Relaxed structures from a DFT study of self-trapped holes (a peroxide at charge +2) in amorphous In-Ga oxide (In:Ga = 1:2)

They can include metastable forms and reference structures, such as a clean host or a free molecule. Learned potentials proposed many of the starting structures, and made any amorphous part.

A periodic cell (Ga48In24O108, charge +2), relaxed in r2SCAN:
180
Lattice="13.0655 0 0 0 13.0655 0 0 0 13.0655" pbc="T T T"
O 4.286 7.665 0.116
O 7.298 8.833 0.168
Ga 1.851 10.006 0.377
O 7.45 4.063 0.517
O 12.23 8.04 0.518
Ga 7.565 2.224 0.592
O 3.918 2.577 0.776
O 1.263 0.734 0.899
O 9.378 1.994 0.873
O 11.742 5.237 1.056
O 2.943 5.648 1.153
Ga 0.632 5.156 1.287
O 11.344 10.954 1.285
In 3.365 0.377 1.386
O 6.597 6.526 1.354
O 1.886 8.467 1.403
O 7.87 12.125 1.386
Ga 12.785 12.236 1.422
O 11.825 2.457 1.743
O 1.359 11.254 1.739
Ga 3.257 3.944 1.801
Ga 3.332 7.367 1.834
O 1.428 3.637 1.895
Ga 9.541 11.289 1.948
Ga 7.512 5.099 2.025
Ga 7.249 8.465 1.994
O 5.638 9.458 2.024
O 6.668 1.747 2.202
Ga 12.902 7.999 2.261
O 8.976 9.592 2.27
Ga 10.42 1.461 2.358
O 5.008 12.375 2.355
In 0.652 1.898 2.659
Ga 10.906 5.612 2.697
O 0.655 6.391 2.655
Ga 6.768 12.973 2.653
O 9.158 5.218 2.84
O 10.066 12.785 2.873
O 12.727 0.017 3.047
O 11.153 7.432 3
Ga 4.892 10.659 3.146
O 2.618 0.962 3.272
O 4.239 7.015 3.311
O 4.147 3.622 3.416
Ga 1.607 10.503 3.408
Ga 5.875 2.867 3.503
O 7.943 7.645 3.479
O 0.196 9.287 3.483
O 6.831 4.413 3.613
Ga 9.683 8.428 3.65
O 3.298 10.173 3.941
O 11.804 4.693 4.013
O 10.12 2.039 4.143
O 7.659 12.634 4.195
In 0.571 5.729 4.628
O 12.955 2.002 4.652
In 8.11 5.876 4.678
O 10.308 9.862 4.701
O 5.516 1.637 4.843
O 1.664 4.027 4.834
O 5.62 10.936 4.8
Ga 0.124 0.069 4.899
In 9.632 0.127 4.932
Ga 11.422 3.109 4.881
O 0.954 11.407 4.895
In 3.442 0.823 5.132
Ga 3.446 4.038 5.119
Ga 3.913 7.016 5.055
In 12.259 10.278 5.052
O 2.062 7.099 5.308
O 9.624 7.389 5.438
Ga 7.218 11.421 5.581
O 11.652 12.41 5.787
O 9.481 4.651 5.92
O 4.381 5.375 5.955
O 4.748 8.299 6.057
O 7.514 9.576 6.11
In 4.12 10.286 6.108
O 1.447 0.615 6.166
O 6.886 6.451 6.226
O 3.291 2.618 6.345
Ga 10.598 6.118 6.276
O 12.421 6.1 6.288
O 9.025 11.748 6.313
Ga 6.539 1.623 6.396
O 8.451 1.591 6.466
In 0.971 2.732 6.525
O 12.781 9.077 6.643
In 9.482 9.539 6.62
O 3.826 12.414 6.58
O 11.902 3.286 6.664
O 6.821 3.589 6.729
Ga 6.474 8.181 6.691
O 6.671 12.707 6.873
Ga 8.665 3.394 6.997
In 1.521 8.061 7.016
Ga 5.895 5.153 7.138
O 2.464 9.912 7.405
O 1.474 4.705 7.542
In 2.032 12.141 7.675
Ga 11.563 12.191 7.7
O 5.43 1.47 7.887
Ga 12.932 5.473 7.976
Ga 5.181 12.559 8.002
In 8.531 12.974 8.036
Ga 3.923 2.421 8.135
O 10.528 6.585 8.123
O 10.773 10.48 8.074
O 5.094 10.652 8.076
O 10.57 0.562 8.221
O 10.348 8.034 8.211
O 3.054 7.257 8.346
Ga 12.001 8.99 8.286
O 0.156 11.954 8.379
O 6.713 8.277 8.498
O 0.414 2.189 8.616
In 11.45 2.498 8.583
O 9.502 3.327 8.649
O 4.177 4.196 8.627
Ga 2.767 5.445 8.641
O 0.202 7.233 8.591
O 2.919 0.969 8.745
O 6.433 5.614 8.844
O 8.18 11.216 9.104
O 12.008 4.559 9.283
In 3.236 9.159 9.398
O 7.778 1.141 9.577
In 6.512 10.097 9.624
Ga 7.469 7.079 9.678
Ga 1.556 1.476 9.82
O 12.736 9.377 9.907
O 2.459 11.154 9.865
O 5.37 12.677 9.873
Ga 10.735 5.69 10.021
O 8.991 6.148 10.149
Ga 8.826 2.51 10.183
O 1.88 5.37 10.268
In 9.719 10.56 10.297
In 5.698 4.441 10.363
Ga 0.34 7.705 10.425
In 0.341 11.32 10.443
O 8.147 8.83 10.546
O 11.35 11.893 10.503
Ga 6.249 1.073 10.586
O 5.033 2.453 10.713
O 4.796 9.511 10.71
O 0.889 0.246 10.971
O 7.604 3.581 10.975
O 11.882 6.84 11.038
O 10.316 1.836 11.1
O 2.236 2.7 11.115
O 2.005 8.113 11.065
In 4.025 11.736 11.219
Ga 0.966 4.112 11.275
O 6.754 6.436 11.415
Ga 10.614 0.055 11.658
O 10.493 4.713 11.783
O 9.128 12.066 11.895
Ga 3.781 2.208 12.045
O 12.854 2.856 11.953
O 4.498 5.162 11.951
In 8.443 5.229 12.009
O 10.306 9.431 11.971
O 6.157 11.272 11.996
In 2.756 6.399 12.051
Ga 8.757 8.418 12.247
O 3.768 0.39 12.385
O 6.947 1.006 12.38
O 0.333 10.458 12.444
Ga 0.374 1.17 12.452
O 0.876 5.456 12.566
Ga 7.495 12.277 12.657
Ga 11.286 6.528 12.789
In 11.006 3.072 12.944
Ga 5.622 6.379 12.875
In 5.317 9.567 12.92
O 11.898 0.245 13.03
O 9.456 6.881 13.009
Ga 11.758 9.744 13.001
O 3.474 10.665 12.987

A periodic cell (Ga48In24O108, charge +2), relaxed in HSE06:
180
Lattice="13.0655 0 0 0 13.0655 0 0 0 13.0655" pbc="T T T"
O 4.299 7.685 0.096
O 7.297 8.84 0.18
Ga 1.833 10 0.357
O 7.501 4.054 0.51
O 12.207 8.022 0.524
Ga 7.589 2.22 0.609
O 3.929 2.614 0.775
O 1.372 0.834 0.883
O 9.396 1.98 0.892
O 11.722 5.241 1.066
O 3.015 5.669 1.149
Ga 0.581 5.14 1.327
O 6.585 6.514 1.334
O 11.283 10.905 1.269
In 3.423 0.45 1.402
O 1.904 8.484 1.407
O 7.867 12.137 1.393
Ga 12.695 12.165 1.448
O 11.849 2.439 1.708
O 1.284 11.239 1.703
Ga 3.263 3.973 1.81
Ga 3.352 7.391 1.826
O 1.441 3.676 1.961
Ga 7.514 5.106 2.008
Ga 7.234 8.476 2.005
O 5.631 9.477 2.023
Ga 9.504 11.278 1.966
O 6.662 1.752 2.204
Ga 12.86 7.989 2.269
O 8.927 9.605 2.341
Ga 10.458 1.439 2.352
O 5.016 12.386 2.359
In 0.684 1.882 2.619
Ga 10.889 5.614 2.708
O 0.641 6.399 2.667
Ga 6.766 12.982 2.656
O 9.15 5.21 2.842
O 10.077 12.766 2.873
O 12.72 0.03 3.011
O 11.123 7.433 2.999
Ga 4.881 10.671 3.15
O 2.646 0.958 3.287
O 4.223 7.066 3.326
O 4.144 3.636 3.428
Ga 1.593 10.497 3.37
Ga 5.869 2.875 3.507
O 7.925 7.617 3.463
O 0.182 9.284 3.469
O 6.833 4.411 3.592
Ga 9.655 8.416 3.684
O 3.282 10.215 3.932
O 11.82 4.682 3.987
O 10.162 2.016 4.131
O 7.663 12.635 4.19
O 13.008 1.993 4.607
In 0.568 5.741 4.638
In 8.108 5.861 4.667
O 10.332 9.831 4.741
O 5.512 1.651 4.85
Ga 11.477 3.086 4.834
O 5.609 10.944 4.804
O 0.926 11.411 4.843
Ga 0.127 0.07 4.877
In 9.632 0.13 4.922
O 1.66 4.058 4.886
In 3.434 0.82 5.15
Ga 3.442 4.04 5.131
Ga 3.908 7.023 5.065
In 12.275 10.259 5.057
O 2.061 7.095 5.344
O 9.6 7.364 5.413
Ga 7.206 11.439 5.579
O 11.658 12.426 5.775
O 9.461 4.665 5.948
O 4.382 5.377 5.957
O 4.75 8.309 6.06
O 7.525 9.592 6.094
In 4.132 10.295 6.126
O 1.442 0.603 6.167
O 6.877 6.453 6.196
O 3.284 2.613 6.347
Ga 10.573 6.129 6.29
O 12.393 6.079 6.276
O 9.02 11.772 6.305
Ga 6.536 1.634 6.399
O 8.446 1.599 6.457
In 0.98 2.722 6.526
O 11.924 3.237 6.615
O 12.832 9.094 6.65
In 9.476 9.598 6.639
O 3.821 12.42 6.597
O 6.818 3.594 6.742
Ga 6.488 8.186 6.656
O 6.683 12.73 6.872
Ga 8.659 3.39 7
In 1.555 8.073 7.045
Ga 5.904 5.168 7.123
O 2.499 9.916 7.438
O 1.467 4.696 7.572
In 2.044 12.151 7.704
Ga 11.585 12.213 7.68
O 5.417 1.476 7.882
Ga 12.932 5.484 7.959
O 10.799 10.512 8.047
O 5.154 10.678 8.039
Ga 5.198 12.572 8.004
In 8.54 12.979 8.033
Ga 3.909 2.419 8.138
O 10.507 6.661 8.111
O 10.576 0.561 8.224
O 10.362 8.082 8.172
Ga 12.012 9.026 8.268
O 3.04 7.253 8.396
O 0.167 11.971 8.389
In 11.445 2.506 8.522
O 6.76 8.262 8.457
O 0.397 2.192 8.615
O 9.496 3.275 8.647
O 0.209 7.229 8.58
O 4.141 4.18 8.662
Ga 2.744 5.435 8.682
O 2.893 0.981 8.75
O 6.401 5.62 8.838
O 8.194 11.208 9.094
O 11.937 4.574 9.199
In 3.206 9.144 9.461
O 7.78 1.115 9.588
In 6.521 10.065 9.565
Ga 7.467 7.065 9.666
Ga 1.528 1.478 9.825
O 12.762 9.375 9.882
O 2.46 11.147 9.891
O 5.354 12.695 9.876
Ga 10.735 5.702 10.011
O 8.989 6.128 10.122
Ga 8.829 2.481 10.192
In 5.692 4.433 10.348
O 1.853 5.352 10.306
In 9.698 10.574 10.322
Ga 0.336 7.697 10.407
In 0.334 11.318 10.446
O 8.125 8.823 10.537
O 11.343 11.872 10.532
Ga 6.251 1.072 10.599
O 5.05 2.458 10.737
O 4.819 9.53 10.68
O 7.606 3.584 10.94
O 0.881 0.24 10.976
O 11.895 6.821 11.04
O 2.241 2.676 11.129
O 1.994 8.085 11.074
O 10.287 1.808 11.161
In 4.037 11.743 11.228
Ga 0.996 4.084 11.339
O 6.777 6.439 11.41
Ga 10.622 0.034 11.691
O 10.498 4.707 11.784
O 4.505 5.199 11.909
O 9.127 12.054 11.917
O 12.856 2.829 11.954
In 8.445 5.212 11.982
O 10.284 9.405 11.951
O 6.134 11.294 12.035
Ga 3.79 2.2 12.051
In 2.752 6.39 12.075
Ga 8.726 8.399 12.231
O 3.824 0.393 12.408
O 6.977 1.015 12.383
O 0.309 10.406 12.416
Ga 0.4 1.149 12.477
O 0.906 5.419 12.622
Ga 7.49 12.282 12.666
Ga 11.268 6.512 12.783
In 11.002 3.059 12.931
Ga 5.623 6.395 12.851
In 5.317 9.58 12.919
O 3.455 10.638 12.948
O 9.442 6.867 12.975
Ga 11.736 9.711 12.978
O 11.943 0.188 13.05

A periodic cell (Ga48In24O108, charge +1, net moment 1 μB), relaxed in r2SCAN:
180
Lattice="13.0655 0 0 0 13.0655 0 0 0 13.0655" pbc="T T T"
O 11.88 0.289 0.02
O 4.289 7.67 0.107
O 7.358 8.924 0.236
Ga 1.853 10.061 0.449
O 7.461 4.114 0.489
O 12.272 8.12 0.502
Ga 7.545 2.279 0.571
O 3.808 2.607 0.695
O 9.362 1.994 0.844
O 1.193 0.738 0.966
O 11.709 5.277 0.997
O 2.868 5.665 1.105
Ga 0.629 5.196 1.193
O 6.625 6.582 1.327
In 3.316 0.455 1.384
O 11.349 11.009 1.357
O 7.884 12.161 1.385
O 1.879 8.528 1.486
Ga 12.803 12.328 1.467
O 11.775 2.497 1.843
Ga 3.212 3.962 1.769
Ga 3.321 7.379 1.798
O 1.326 11.277 1.842
O 1.381 3.691 1.918
Ga 7.547 5.168 2.002
Ga 9.53 11.304 2.025
Ga 7.269 8.492 2.064
O 5.635 9.472 2.051
O 6.631 1.768 2.164
Ga 12.893 8.047 2.277
Ga 10.346 1.502 2.386
O 4.96 12.416 2.357
O 8.931 9.652 2.469
O 0.597 6.403 2.609
Ga 6.734 12.997 2.626
Ga 10.932 5.684 2.695
In 0.584 2.02 2.777
O 9.22 5.124 2.76
O 11.117 7.517 2.909
O 10.078 12.806 2.928
O 12.746 0.11 3.128
Ga 4.839 10.684 3.13
O 2.598 1.089 3.273
O 4.239 6.973 3.253
O 4.142 3.654 3.364
Ga 5.872 2.898 3.474
O 7.952 7.54 3.484
Ga 1.573 10.49 3.494
O 6.856 4.415 3.566
O 0.153 9.297 3.572
Ga 9.643 8.371 3.792
O 11.825 4.727 3.987
O 3.274 10.186 3.979
O 9.995 2.081 4.131
O 7.615 12.69 4.182
In 0.563 5.747 4.6
In 8.272 5.65 4.702
O 5.511 1.679 4.832
O 12.667 2.1 4.85
O 1.639 4.006 4.808
O 5.594 10.959 4.767
Ga 13.046 0.145 4.952
In 9.571 0.208 4.963
Ga 11.064 3.368 4.983
Ga 3.952 6.997 5.007
O 10.259 9.714 4.955
O 0.903 11.41 5.018
In 3.457 0.832 5.112
Ga 3.436 4.036 5.081
In 12.175 10.253 5.142
O 9.745 7.03 5.263
O 2.118 7.089 5.265
Ga 7.175 11.457 5.548
O 9.534 4.274 5.781
O 4.42 5.352 5.894
O 11.605 12.413 5.864
O 1.423 0.658 6.034
O 4.875 8.233 5.991
O 7.523 9.593 6.006
In 4.23 10.2 6.149
O 7.001 6.339 6.211
O 3.286 2.625 6.321
O 12.633 6.437 6.289
O 8.963 11.822 6.311
Ga 6.511 1.609 6.403
O 8.414 1.528 6.519
In 0.986 2.744 6.525
O 3.744 12.359 6.525
Ga 6.618 8.094 6.567
Ga 10.798 6.7 6.665
O 11.899 3.415 6.758
O 6.837 3.556 6.806
O 12.923 9.343 6.83
In 9.344 9.791 6.915
O 6.581 12.679 6.882
In 1.425 7.946 6.996
Ga 8.683 3.324 7.064
Ga 5.899 5.131 7.143
In 1.763 11.816 7.11
O 2.509 9.805 7.341
O 1.441 4.663 7.567
O 10.403 8.154 7.777
Ga 11.603 12.299 7.812
O 5.409 1.466 7.883
Ga 12.881 5.413 8.03
Ga 5.037 12.58 8.01
Ga 3.918 2.447 8.132
O 10.996 5.499 8.087
O 5.069 10.653 8.098
In 8.472 12.992 8.066
O 10.804 10.658 8.231
O 10.533 0.612 8.279
O 3.057 7.248 8.293
Ga 11.916 9.074 8.329
O 6.932 8.303 8.372
O 0.239 12.056 8.407
O 0.361 1.987 8.481
O 4.24 4.235 8.524
Ga 2.78 5.447 8.612
O 2.979 0.997 8.718
O 9.519 3.268 8.715
O 0.211 7.178 8.667
In 11.473 2.475 8.839
O 6.413 5.677 8.85
O 8.221 11.112 8.969
In 3.215 9.091 9.441
O 7.737 1.118 9.631
Ga 7.554 7.087 9.616
In 6.514 10.054 9.568
Ga 1.543 1.354 9.718
O 12.452 4.342 9.724
O 5.329 12.667 9.882
Ga 10.818 5.521 10.013
O 9.086 6.169 10.032
O 12.649 9.367 9.976
O 2.456 10.977 10.038
Ga 8.803 2.481 10.237
In 5.675 4.445 10.325
O 2.079 5.288 10.282
In 9.733 10.614 10.334
Ga 0.301 7.704 10.457
O 8.193 8.875 10.54
In 0.392 11.295 10.457
Ga 6.173 1.083 10.596
O 11.402 11.899 10.589
O 4.962 2.471 10.69
O 4.859 9.431 10.709
O 7.56 3.592 10.943
O 0.853 0.241 10.981
O 10.376 1.825 11.03
O 2.092 2.665 11.011
O 11.842 6.805 11.039
Ga 0.771 4.142 11.077
O 1.983 8.07 11.076
In 4.013 11.712 11.255
O 6.839 6.55 11.403
Ga 10.642 0.08 11.695
O 10.396 4.565 11.671
O 9.086 12.152 11.814
In 8.45 5.255 11.929
Ga 3.632 2.216 11.956
O 4.584 5.189 11.954
In 2.765 6.329 12.009
O 6.13 11.303 12.034
O 12.868 2.885 12.14
O 10.281 9.508 12.053
Ga 8.746 8.441 12.25
O 3.682 0.403 12.366
O 6.911 1.039 12.383
Ga 0.384 1.194 12.464
O 0.833 5.468 12.465
O 0.35 10.527 12.506
Ga 7.484 12.313 12.658
Ga 5.671 6.429 12.841
Ga 11.307 6.651 12.806
In 5.344 9.563 12.937
In 11.021 3.139 13.028
O 9.47 6.888 12.956
Ga 11.763 9.838 13.036
O 3.497 10.665 13.059

A periodic cell (Ga48In24O108, charge +1, net moment 1 μB), relaxed in HSE06:
180
Lattice="13.0655 0 0 0 13.0655 0 0 0 13.0655" pbc="T T T"
O 11.886 0.279 0.011
O 4.297 7.679 0.113
O 7.349 8.906 0.23
Ga 1.843 10.053 0.437
O 7.496 4.11 0.486
O 12.262 8.134 0.509
Ga 7.561 2.277 0.576
O 3.791 2.607 0.699
O 9.38 1.996 0.835
O 1.198 0.74 0.962
O 11.708 5.288 0.991
O 2.884 5.661 1.111
Ga 0.627 5.19 1.211
O 6.626 6.572 1.326
O 11.338 11.017 1.339
In 3.321 0.474 1.396
O 7.889 12.171 1.386
O 1.873 8.52 1.477
Ga 12.796 12.325 1.464
O 11.777 2.493 1.839
Ga 3.211 3.959 1.781
Ga 3.322 7.38 1.791
O 1.306 11.266 1.825
O 1.383 3.696 1.95
Ga 7.555 5.167 1.995
Ga 9.529 11.304 2.017
Ga 7.278 8.504 2.065
O 5.657 9.498 2.057
O 6.642 1.772 2.168
Ga 12.909 8.05 2.271
Ga 10.357 1.484 2.372
O 4.962 12.424 2.372
O 8.935 9.653 2.461
O 0.59 6.4 2.619
Ga 6.736 13 2.626
Ga 10.939 5.695 2.694
In 0.583 2.008 2.761
O 9.224 5.15 2.758
O 11.127 7.522 2.901
O 10.075 12.798 2.928
O 12.747 0.114 3.118
Ga 4.847 10.692 3.144
O 2.603 1.087 3.279
O 4.212 7.007 3.267
O 4.151 3.663 3.37
Ga 5.881 2.904 3.479
O 7.965 7.55 3.48
Ga 1.576 10.501 3.482
O 6.876 4.412 3.559
O 0.167 9.3 3.565
Ga 9.656 8.367 3.777
O 11.83 4.732 3.977
O 3.273 10.216 3.975
O 10.003 2.058 4.113
O 7.609 12.678 4.182
In 0.565 5.755 4.612
In 8.286 5.665 4.696
O 5.511 1.693 4.838
O 1.647 4.035 4.843
O 5.596 10.941 4.788
Ga 13.036 0.158 4.944
O 12.686 2.109 4.85
Ga 11.051 3.363 4.933
O 10.288 9.717 4.926
In 9.555 0.202 4.952
Ga 3.951 7.005 5.021
O 0.896 11.415 5.005
In 3.454 0.837 5.118
Ga 3.443 4.043 5.086
In 12.199 10.24 5.134
O 9.764 7.029 5.262
O 2.121 7.085 5.301
Ga 7.169 11.462 5.564
O 9.531 4.265 5.755
O 4.436 5.353 5.896
O 11.607 12.408 5.852
O 1.419 0.654 6.026
O 4.88 8.241 5.998
O 7.534 9.599 6.038
O 7.013 6.346 6.202
In 4.237 10.205 6.172
O 3.28 2.625 6.311
O 12.636 6.415 6.295
O 8.962 11.825 6.308
Ga 6.513 1.616 6.407
O 8.415 1.522 6.511
In 0.989 2.738 6.525
O 3.735 12.369 6.529
Ga 6.623 8.096 6.57
O 11.848 3.321 6.715
Ga 10.808 6.695 6.676
O 6.854 3.555 6.813
O 12.93 9.333 6.822
In 9.383 9.792 6.86
O 6.589 12.697 6.886
Ga 8.701 3.314 7.046
In 1.443 7.958 7.018
Ga 5.925 5.135 7.134
In 1.753 11.809 7.08
O 2.518 9.816 7.351
O 1.423 4.641 7.596
O 10.416 8.174 7.748
Ga 11.603 12.292 7.792
O 5.395 1.472 7.872
Ga 5.044 12.592 8.012
Ga 3.91 2.456 8.118
Ga 12.884 5.425 8.058
O 11.015 5.506 8.1
O 5.1 10.68 8.081
In 8.476 12.993 8.068
O 10.79 10.662 8.219
O 10.532 0.591 8.279
O 3.046 7.25 8.33
Ga 11.913 9.097 8.319
O 6.908 8.277 8.379
O 0.238 12.03 8.385
O 0.335 1.986 8.475
O 4.22 4.231 8.539
Ga 2.765 5.441 8.63
O 2.961 1.032 8.719
O 9.53 3.25 8.698
O 0.237 7.174 8.67
In 11.46 2.431 8.906
O 6.405 5.661 8.853
O 8.201 11.152 9.016
In 3.198 9.071 9.497
In 6.517 10.033 9.532
O 7.722 1.131 9.616
Ga 7.549 7.07 9.618
Ga 1.525 1.367 9.713
O 12.447 4.324 9.737
O 5.298 12.692 9.891
Ga 10.813 5.514 10.008
O 9.085 6.167 10.031
O 12.662 9.361 9.956
O 2.451 10.95 10.083
Ga 8.791 2.489 10.22
In 5.662 4.435 10.32
O 2.078 5.264 10.3
In 9.71 10.624 10.345
In 0.389 11.294 10.449
Ga 0.295 7.701 10.454
O 8.19 8.882 10.527
Ga 6.171 1.088 10.599
O 11.396 11.873 10.598
O 4.962 2.475 10.723
O 4.872 9.453 10.697
O 7.551 3.602 10.925
O 0.825 0.245 10.96
O 10.377 1.802 10.975
O 2.069 2.643 11.041
O 11.856 6.782 11.049
Ga 0.759 4.133 11.091
O 1.977 8.034 11.089
In 4.019 11.709 11.267
O 6.861 6.568 11.411
Ga 10.648 0.075 11.686
O 10.372 4.526 11.653
O 9.092 12.157 11.83
O 4.601 5.224 11.935
In 8.45 5.25 11.914
Ga 3.62 2.196 11.963
In 2.765 6.304 12.018
O 10.269 9.502 12.045
O 12.849 2.871 12.143
O 6.108 11.326 12.078
Ga 8.731 8.431 12.232
O 3.672 0.391 12.389
O 6.928 1.049 12.379
Ga 0.385 1.186 12.46
O 0.851 5.439 12.488
O 0.344 10.507 12.489
Ga 7.484 12.323 12.661
Ga 5.683 6.453 12.835
Ga 11.306 6.674 12.812
O 9.472 6.884 12.929
In 11.027 3.162 13.043
In 5.346 9.577 12.95
Ga 11.751 9.845 13.024
O 3.489 10.639 13.047
